Relaxed surfaces of ICuSb (P-3m1)

Miller indices refer to the conventional cell with roughly a = 4.1 Å, c = 12.1 Å. A slab's termination, or an adsorbate's site, needn't be the most stable one. Unless it was free, the lattice is the bulk crystal's, which may come from another functional.

A (0001) slab (2 Cu, 2 I and 2 Sb atoms), relaxed in r2SCAN+rVV10 with the first 2 atoms held:
6
Lattice="4.1 0 0 -2.05 3.5507 0 0 0 23.1868" pbc="T T F"
I 2.05 1.184 12.23
Cu 0 2.367 13.465
Sb 2.05 1.184 7.207
Sb 0 2.367 8.813
Cu 2.05 1.184 14.803
I 0 2.367 16.045

A (10-12) slab (10 Cu, 10 I and 10 Sb atoms), relaxed in r2SCAN+rVV10:
30
Lattice="4.1 0 0 0 14.2761 0 0 0 28.2977" pbc="T T F"
I 0 7.823 7.372
Sb 2.05 1.654 7.979
I 2.05 11.686 8.235
Cu 2.05 9.099 8.295
Sb 0 3.511 8.581
Cu 0 10.362 9.088
Cu 0 8.007 9.995
I 2.05 6.331 10.624
Sb 2.05 1.843 10.85
Sb 0 14.089 11.156
I 0 10.05 11.664
Cu 2.05 8.439 12.092
Cu 2.05 6.099 13.288
I 0 4.412 13.564
Sb 0 0.18 13.985
Sb 2.05 12.476 14.313
I 2.05 8.244 14.734
Cu 0 6.557 15.01
Cu 0 4.217 16.206
I 2.05 2.606 16.634
Sb 2.05 12.844 17.142
Sb 0 10.813 17.448
I 0 6.325 17.674
Cu 2.05 4.649 18.303
Cu 2.05 2.294 19.21
Sb 2.05 9.145 19.717
Cu 0 3.557 20.003
I 0 0.97 20.062
Sb 0 11.002 20.318
I 2.05 4.833 20.925

A (0001) slab (4 Cu, 4 I and 4 Sb atoms), relaxed in r2SCAN+rVV10 with the first 7 atoms held:
12
Lattice="4.1 0 0 -2.05 3.5507 0 0 0 35.5713" pbc="T T F"
I 2.05 1.184 12.23
Cu 0 2.367 13.465
Cu 2.05 1.184 14.812
I 0 2.367 16.047
Sb 2.05 1.184 19.525
Sb 0 2.367 21.137
I 2.05 1.184 24.615
Sb 2.05 1.184 7.213
Sb 0 2.367 8.82
Cu 0 2.367 25.854
Cu 2.05 1.184 27.188
I 0 2.367 28.433
